Relaxed structures from a DFT study of these cases:
- bis(ethylcyclopentadienyl)ruthenium adsorbed on a full inhibitor layer of acetylacetone (enol) (bound by Hacac + OH* → C5H7O2* + H2O; 3.0 per nm²), less one molecule per cell, on hydroxylated monoclinic ZrO2(-111), with 4.5 bridging OH per nm²
- the reaction O-H* + Ru(EtCp)2 → O-Ru(EtCp)* + EtCpH (Ru(EtCp)2 = bis(ethylcyclopentadienyl)ruthenium) at a full inhibitor layer of acetylacetone (enol) (bound by Hacac + OH* → C5H7O2* + H2O; 3.0 per nm²), less one molecule per cell, on hydroxylated monoclinic ZrO2(-111), with 4.5 bridging OH per nm²
- the reaction [C5H7O2]* + Ru(EtCp)2 → EtCp* + [C5H7O2]Ru(EtCp)* (Ru(EtCp)2 = bis(ethylcyclopentadienyl)ruthenium) at a full inhibitor layer of acetylacetone (enol) (bound by Hacac + OH* → C5H7O2* + H2O; 3.0 per nm²) on hydroxylated monoclinic ZrO2(-111), with 4.5 bridging OH per nm²
- the reaction O-H* + Ru(EtCp)2 → O-Ru(EtCp)* + EtCpH (Ru(EtCp)2 = bis(ethylcyclopentadienyl)ruthenium) at a full inhibitor layer of acetylacetone (enol) (bound by Hacac + OH* → C5H7O2* + H2O; 3.0 per nm²) on hydroxylated monoclinic ZrO2(-111), with 4.5 bridging OH per nm²
- bis(ethylcyclopentadienyl)ruthenium adsorbed on a full inhibitor layer of acetylacetone (enol) (bound by Hacac + OH* → C5H7O2* + H2O; 3.0 per nm²) on hydroxylated monoclinic ZrO2(-111), with 4.5 bridging OH per nm²

They can include metastable forms and reference structures, such as a clean host or a free molecule. Learned potentials proposed many of the starting structures, and made any amorphous part.

A slab (C29H48O81RuZr36), relaxed in r2SCAN+rVV10 with the first 45 atoms held:
195
Lattice="11.9703 0 0 -4.9808 11.1149 0 0 0 32.5" pbc="T T F"
H 0.136 2.003 6.001
H 6.455 5.707 6.001
H 0.808 9.414 6
H 7.439 2.711 6.131
H 1.79 6.416 6.131
H -3.862 10.115 6.135
O -0.314 2.757 6.399
O 6.005 6.461 6.4
O 0.357 10.167 6.4
O 7.946 3.331 6.665
O 2.297 7.037 6.664
O -3.355 10.739 6.665
O 10.665 0.424 7.316
O 5.014 4.129 7.315
O -0.636 7.834 7.316
O 4.149 0.677 7.63
O 8.146 0.699 7.563
Zr 9.684 2.355 7.648
O -1.501 4.382 7.631
O 2.496 4.404 7.561
Zr 4.033 6.059 7.648
O -3.155 8.109 7.562
O 4.819 8.087 7.63
Zr -1.617 9.764 7.648
Zr 3.741 2.632 8.046
Zr -1.91 6.337 8.046
Zr 4.411 10.042 8.046
Zr 6.226 0.108 8.101
Zr 0.575 3.813 8.1
Zr 6.894 7.518 8.101
O 1.751 2.014 8.175
O 8.07 5.719 8.178
O 2.42 9.424 8.178
Zr 0.501 0.4 8.405
Zr 6.821 4.106 8.405
Zr 1.17 7.811 8.405
O 5.89 2.14 8.743
O 0.24 5.845 8.743
O 6.559 9.55 8.743
O -0.659 2.231 9.026
O 5.661 5.936 9.027
O 0.01 9.641 9.027
O 8.57 3.07 9.241
O 2.919 6.775 9.241
O -2.731 10.48 9.241
O 3.81 3.022 9.975
O -1.856 6.715 9.981
O 4.475 10.437 9.978
O 6.682 0.193 10.313
O 1.023 3.899 10.305
O 7.349 7.596 10.315
O 0.24 0.312 10.543
O 6.564 4.024 10.546
O 0.911 7.728 10.546
Zr 5.569 2.031 10.84
Zr -0.099 5.74 10.837
Zr 6.226 9.446 10.842
O 4.25 0.463 11.02
O -1.414 4.171 11.027
O 4.92 7.873 11.014
Zr -0.28 2.334 11.164
Zr 6.047 6.044 11.191
Zr 0.387 9.746 11.195
Zr 8.615 3.571 11.293
Zr 2.981 7.274 11.263
Zr -2.668 10.96 11.255
O 9.745 1.737 11.449
O 4.101 5.443 11.445
O -1.561 9.13 11.436
Zr 2.778 3.865 11.541
Zr 8.426 0.164 11.558
Zr -2.887 7.543 11.571
O 1.811 1.866 11.837
O 8.083 5.569 11.918
O 2.469 9.287 11.861
O 7.299 1.999 12.098
O 1.658 5.703 12.068
O -3.998 9.401 12.087
O 4.547 2.913 12.414
O -1.132 6.589 12.419
O 5.186 10.287 12.42
O -0.182 2.86 13.164
O 6.105 6.579 13.235
O 0.455 10.234 13.21
O -2.287 11.058 13.446
O 8.955 3.633 13.517
O 3.347 7.368 13.463
O 2.453 3.766 13.627
O 8.118 0.071 13.664
O -3.2 7.488 13.665
Zr 1.558 1.766 13.974
Zr 2.221 9.176 14.005
O 0.229 0.205 14.075
O 0.897 7.593 14.105
Zr 7.772 5.519 14.152
Zr 2.086 5.788 14.215
Zr -3.572 9.486 14.239
Zr 7.738 2.046 14.306
O 6.57 3.849 14.314
Zr 4.564 3.296 14.35
Zr -1.083 7.03 14.353
Zr 5.252 10.726 14.356
O 5.777 1.48 14.722
Zr -1.239 3.627 14.765
O 0.179 5.228 14.762
O 6.509 8.958 14.822
O 9.828 1.577 14.898
O 4.087 5.275 14.874
Zr 5.082 7.286 14.896
O -1.557 8.963 14.948
Zr -0.624 11.006 14.856
O 3.315 1.808 15.101
O -2.32 5.502 15.066
O 3.997 9.208 15.109
O 1.113 9.907 15.649
O 0.524 2.57 15.658
O 6.696 6.22 15.783
O -3.055 10.662 16.061
O 2.474 6.774 16.169
H 1.034 3.064 16.304
O 8.006 2.448 16.456
H 1.362 10.035 16.565
H 11.504 0.806 16.659
H 5.772 3.113 16.67
H -0.011 7.986 16.787
O -1.491 3.826 16.93
H 3.797 5.013 16.993
H 8.984 6.11 16.974
C 1.453 0.082 17.114
O 4.399 0.116 17.116
H 0.127 6.232 17.1
H 6.562 10.182 17.059
H 3.16 10.842 17.124
C 1.961 7.344 17.185
O 4.93 7.726 17.176
C 11.944 0.05 17.321
C 0.48 7.22 17.407
C 8.427 1.792 17.456
C 5.554 3.735 17.527
H 6.661 0.596 17.566
H 7.663 8.52 17.579
C 4.508 4.679 17.729
C 7.728 0.507 17.779
Ru 6.497 5.589 17.833
H -2.574 8.511 17.792
C 8.514 6.531 17.854
C 10.424 3.182 18.012
C 3.687 0.565 18.062
C 2.286 0.659 18.073
C -3.5 8.019 18.126
C 2.742 8.073 18.085
C 4.147 8.191 18.055
H 11.667 0.308 18.342
C 9.479 2.188 18.293
H 0.198 7.413 18.443
H 0.494 3.337 18.611
C 6.355 3.702 18.724
H 7.889 0.192 18.811
H 7.204 3.065 18.911
H 2.232 8.516 18.931
H 5.103 9.901 18.887
H 1.823 1.067 18.961
C -0.497 3.516 19.039
C 4.706 5.254 19.02
H 5.062 1.835 19.072
C 8.377 5.862 19.071
H 9.614 1.622 19.207
C 4.803 8.901 19.211
C 4.428 0.981 19.305
H -0.559 4.584 19.265
H 8.695 4.843 19.254
H 4.107 6.049 19.435
H 5.713 8.365 19.489
H 5.085 0.169 19.623
C 8.288 8.104 19.621
C 5.783 4.602 19.681
H -4.116 10.183 19.79
H -0.601 2.942 19.959
H 3.759 1.248 20.121
C 8.245 6.862 20.133
H 4.146 9.001 20.074
H -1.651 9.802 20.232
C -3.764 9.364 20.419
C -2.404 9.73 21.018
C 6.13 4.69 21.131
H 8.132 6.636 21.185
H 7.478 9.242 21.228
H 7.215 4.676 21.258
H 5.789 6.82 21.367
H -2.441 10.686 21.544
H 5.771 3.766 21.602
H -2.08 8.961 21.722
H 4.424 5.814 21.857
C 5.514 5.883 21.852
H 5.847 5.925 22.89

A slab (C22H38O81RuZr36), relaxed in r2SCAN+rVV10 with the first 45 atoms held:
178
Lattice="11.9703 0 0 -4.9808 11.1149 0 0 0 32.5" pbc="T T F"
H 0.136 2.003 6.001
H 6.455 5.707 6.001
H 0.808 9.414 6
H 7.439 2.711 6.131
H 1.79 6.416 6.131
H -3.862 10.115 6.135
O -0.314 2.757 6.399
O 6.005 6.461 6.4
O 0.357 10.167 6.4
O 7.946 3.331 6.665
O 2.297 7.037 6.664
O -3.355 10.739 6.665
O 10.665 0.424 7.316
O 5.014 4.129 7.315
O -0.636 7.834 7.316
O 4.149 0.677 7.63
O 8.146 0.699 7.563
Zr 9.684 2.355 7.648
O -1.501 4.382 7.631
O 2.496 4.404 7.561
Zr 4.033 6.059 7.648
O -3.155 8.109 7.562
O 4.819 8.087 7.63
Zr -1.617 9.764 7.648
Zr 3.741 2.632 8.046
Zr -1.91 6.337 8.046
Zr 4.411 10.042 8.046
Zr 6.226 0.108 8.101
Zr 0.575 3.813 8.1
Zr 6.894 7.518 8.101
O 1.751 2.014 8.175
O 8.07 5.719 8.178
O 2.42 9.424 8.178
Zr 0.501 0.4 8.405
Zr 6.821 4.106 8.405
Zr 1.17 7.811 8.405
O 5.89 2.14 8.743
O 0.24 5.845 8.743
O 6.559 9.55 8.743
O -0.659 2.231 9.026
O 5.661 5.936 9.027
O 0.01 9.641 9.027
O 8.57 3.07 9.241
O 2.919 6.775 9.241
O -2.731 10.48 9.241
O 3.807 3.029 9.982
O -1.855 6.71 9.982
O 4.478 10.44 9.976
O 6.677 0.188 10.316
O 1.031 3.9 10.313
O 7.35 7.599 10.304
O 0.246 0.315 10.546
O 6.563 4.022 10.542
O 0.913 7.725 10.546
Zr -0.092 5.738 10.843
Zr 6.224 9.442 10.839
Zr 5.557 2.038 10.853
O 4.25 0.464 11.026
O -1.406 4.172 11.044
O 4.908 7.877 10.995
Zr -0.272 2.336 11.173
Zr 6.057 6.036 11.157
Zr 0.385 9.745 11.192
Zr 8.618 3.57 11.292
Zr 2.979 7.263 11.262
Zr -2.669 10.965 11.253
O 9.748 1.733 11.447
O -1.567 9.137 11.424
Zr 8.424 0.165 11.549
O 4.105 5.445 11.455
Zr 2.789 3.864 11.569
Zr -2.886 7.544 11.567
O 1.819 1.873 11.858
O 8.098 5.567 11.901
O 2.466 9.274 11.87
O 7.301 1.998 12.082
O 1.654 5.701 12.092
O -3.998 9.402 12.087
O 4.54 2.906 12.442
O -1.114 6.631 12.417
O 5.188 10.279 12.422
O 6.137 6.643 13.143
O -0.186 2.819 13.174
O 0.448 10.201 13.218
O 8.959 3.631 13.51
O 3.319 7.349 13.494
O -2.286 11.059 13.45
O 8.111 0.077 13.646
O 2.481 3.78 13.68
O -3.207 7.485 13.665
Zr 1.554 1.765 13.997
Zr 2.209 9.181 14.011
O 0.236 0.205 14.095
Zr 7.758 5.524 14.149
O 6.562 3.844 14.213
Zr -3.548 9.493 14.229
Zr 7.721 2.046 14.287
Zr 2.046 5.773 14.275
O 0.914 7.573 14.273
Zr 5.249 10.758 14.347
Zr 4.574 3.286 14.415
Zr -1.111 7.003 14.362
O 0.103 5.183 14.627
O 5.771 1.467 14.705
Zr -1.271 3.615 14.766
Zr 5.137 7.376 14.756
O 6.521 8.976 14.82
O 9.813 1.572 14.9
O -1.554 8.961 14.931
Zr -0.635 10.989 14.876
O 4.106 5.321 14.96
O 3.317 1.785 15.129
O -2.361 5.508 15.095
O 3.998 9.241 15.104
O 1.135 9.944 15.647
O 0.513 2.565 15.682
O 6.555 6.17 15.679
O -3.013 10.658 16.06
H 0.979 3.145 16.291
O 7.991 2.489 16.411
O 2.068 6.205 16.408
H 1.264 9.883 16.594
H 11.547 0.661 16.8
H 5.561 2.329 16.834
O -1.484 3.815 16.932
Ru 4.999 5.187 16.912
H -0.276 7.883 16.88
O 4.509 7.335 16.963
H 6.656 10.009 17.025
O 4.431 0.023 17.145
H 3.042 10.914 17.066
H -0.369 6.113 17.164
C -3.472 11.037 17.186
C 1.595 6.979 17.285
C 8.366 1.839 17.436
H 3.047 3.13 17.436
C 7.022 10.971 17.391
H 6.574 0.668 17.535
C 5.294 3.172 17.452
C 0.108 7.044 17.483
C 7.637 0.57 17.745
C 3.955 3.583 17.81
C 3.806 7.971 17.83
C 10.41 3.154 18.004
C 2.437 7.812 18.045
H 4.726 9.86 17.996
H 7.279 4.02 18.095
C 3.739 0.299 18.169
C 2.34 0.352 18.218
C 6.203 4.023 18.175
C 9.416 2.21 18.285
H 6.742 11.109 18.434
H -0.163 7.267 18.516
H 0.453 2.896 18.627
C 4.551 8.991 18.632
C 4.058 4.666 18.728
H 7.796 0.24 18.77
H 1.983 8.421 18.818
H 5.527 8.599 18.916
C -0.457 3.374 19.006
C 5.457 4.933 18.982
H -0.25 4.442 19.09
H 3.225 5.219 19.138
H 1.878 0.617 19.16
H 9.521 1.645 19.202
H 5.165 1.4 19.32
C 4.504 0.54 19.445
H 6.529 6.734 19.402
H 4 9.316 19.514
H 0.153 10.786 19.649
H -0.684 2.96 19.987
C 6.048 5.918 19.951
H 3.846 0.716 20.294
H 4.208 6.971 20.444
H 6.853 5.418 20.498
C 5.035 6.469 20.948
H 4.611 5.664 21.552
H 5.502 7.188 21.623

A slab (C29H48O81RuZr36), relaxed in r2SCAN+rVV10 with the first 45 atoms held:
195
Lattice="11.9703 0 0 -4.9808 11.1149 0 0 0 32.5" pbc="T T F"
H 0.136 2.003 6.001
H 6.455 5.707 6.001
H 0.808 9.414 6
H 7.439 2.711 6.131
H 1.79 6.416 6.131
H -3.862 10.115 6.135
O -0.314 2.757 6.399
O 6.005 6.461 6.4
O 0.357 10.167 6.4
O 7.946 3.331 6.665
O 2.297 7.037 6.664
O -3.355 10.739 6.665
O 10.665 0.424 7.316
O 5.014 4.129 7.315
O -0.636 7.834 7.316
O 4.149 0.677 7.63
O 8.146 0.699 7.563
Zr 9.684 2.355 7.648
O -1.501 4.382 7.631
O 2.496 4.404 7.561
Zr 4.033 6.059 7.648
O -3.155 8.109 7.562
O 4.819 8.087 7.63
Zr -1.617 9.764 7.648
Zr 3.741 2.632 8.046
Zr -1.91 6.337 8.046
Zr 4.411 10.042 8.046
Zr 6.226 0.108 8.101
Zr 0.575 3.813 8.1
Zr 6.894 7.518 8.101
O 1.751 2.014 8.175
O 8.07 5.719 8.178
O 2.42 9.424 8.178
Zr 0.501 0.4 8.405
Zr 6.821 4.106 8.405
Zr 1.17 7.811 8.405
O 5.89 2.14 8.743
O 0.24 5.845 8.743
O 6.559 9.55 8.743
O -0.659 2.231 9.026
O 5.661 5.936 9.027
O 0.01 9.641 9.027
O 8.57 3.07 9.241
O 2.919 6.775 9.241
O -2.731 10.48 9.241
O 3.804 3.027 9.984
O -1.847 6.73 9.979
O 4.471 10.446 9.976
O 6.677 0.193 10.311
O 1.035 3.893 10.299
O 7.345 7.595 10.314
O 0.248 0.317 10.537
O 6.565 4.028 10.546
O 0.914 7.726 10.547
Zr -0.095 5.732 10.84
Zr 6.219 9.445 10.841
Zr 5.565 2.038 10.858
O 4.246 0.469 11.023
O -1.414 4.171 11.003
O 4.916 7.871 11.026
Zr -0.267 2.326 11.128
Zr 6.047 6.044 11.188
Zr 0.395 9.748 11.175
Zr 8.611 3.549 11.275
Zr 2.973 7.263 11.268
Zr -2.671 10.965 11.265
O 9.762 1.736 11.448
O 4.098 5.443 11.443
O -1.555 9.14 11.442
Zr 8.414 0.182 11.571
Zr 2.78 3.863 11.568
Zr -2.881 7.566 11.565
O 1.816 1.868 11.873
O 8.116 5.57 11.894
O 2.467 9.287 11.871
O 7.297 1.999 12.098
O 1.657 5.696 12.084
O -4 9.404 12.077
O 4.545 2.925 12.442
O -1.123 6.596 12.422
O 5.166 10.285 12.41
O -0.128 2.96 13.096
O 6.135 6.541 13.217
O 0.45 10.256 13.184
O 8.959 3.634 13.464
O 3.349 7.349 13.484
O -2.305 11.058 13.468
O 8.132 0.1 13.675
O 2.466 3.771 13.684
O -3.179 7.501 13.667
O 0.201 0.246 13.978
Zr 1.562 1.769 14.017
Zr 2.217 9.194 14.015
Zr 7.869 5.469 14.056
O 0.911 7.617 14.147
O 6.573 3.874 14.3
Zr 2.096 5.78 14.281
Zr -1.066 7.052 14.349
Zr -3.579 9.511 14.268
Zr 5.242 10.745 14.331
Zr 4.574 3.312 14.392
Zr 7.743 2.057 14.47
Zr -1.223 3.623 14.595
O 0.172 5.222 14.725
O 6.478 8.967 14.743
O 5.77 1.501 14.751
Zr 5.065 7.318 14.833
Zr -0.585 10.988 14.822
O 9.874 1.63 14.883
O 4.128 5.292 14.944
O -1.553 9.009 14.971
O 3.325 1.767 15.097
O -2.262 5.502 15.065
O 4.005 9.202 15.092
O 0.357 2.597 15.689
O 6.863 6.34 15.704
O 1.168 9.97 15.666
H 1.72 10.645 16.119
O -3.415 10.673 16.112
H 0.04 1.825 16.173
O 8.344 3.428 16.215
O 2.232 6.578 16.268
O 7.752 0.838 16.378
H 6.692 5.805 16.485
O 4.803 7.397 17.015
H -0.857 8.133 17.085
H 5.14 2.047 17.171
H 6.359 9.408 17.189
O -0.824 10.975 17.196
H 2.115 3.208 17.263
C 8.911 3.244 17.343
C -3.654 10.272 17.336
H 11.364 0.045 17.448
C 8.456 0.843 17.434
H 2.405 1.521 17.409
H -2.309 5.239 17.382
H -0.044 6.132 17.453
C 2.072 6.405 17.513
H 3.996 9.908 17.493
H 0.868 4.659 17.634
C 6.869 10.214 17.724
H 0.579 8.839 17.82
C 9.099 1.985 17.923
C 2.314 2.427 18.005
C 0.822 5.702 17.955
C -0.49 8.689 17.954
C -1.262 9.976 17.953
C 9.327 4.479 18.089
C 4.944 2.386 18.186
C 4.318 7.236 18.169
C -2.685 9.902 18.224
C 3.547 10.652 18.159
H 2.528 10.306 18.347
H 0.189 2.256 18.401
C 3.014 6.808 18.46
H 8.446 4.882 18.602
C 3.617 2.746 18.669
H 6.954 3.14 18.827
H -1.877 4.266 18.836
H -0.699 8.092 18.842
H 6.741 10.072 18.796
H 9.628 1.923 18.865
C 5.882 3.213 18.914
C 1.129 2.313 18.956
H 0.685 5.742 19.035
H 6.253 7.266 19.08
H -2.998 9.404 19.134
H 4.103 10.713 19.094
Ru 4.648 0.434 19.164
C 5.228 7.54 19.332
H 2.772 6.648 19.502
H 5.212 8.616 19.522
H 1.213 1.411 19.565
H 1.056 3.171 19.629
C 3.796 3.702 19.672
C 5.179 4 19.801
H 1.387 9.315 19.918
H 3.001 4.173 20.235
H 4.911 7.028 20.238
H 7.231 0.754 20.295
C 0.812 10.133 20.325
C 6.251 0.369 20.53
H 5.613 4.673 20.53
H -3.624 10.625 20.723
H -1.163 9.186 20.754
C -0.527 10.056 20.802
C 5.178 1.101 21.121
C 4.052 0.232 21.265
H 5.168 2.158 21.33
H 2.48 1.612 21.551
C -3.357 10.753 21.772
C 2.77 0.626 21.924
H -3.097 9.774 22.179
H -4.239 11.109 22.305
H 2.993 0.761 22.99
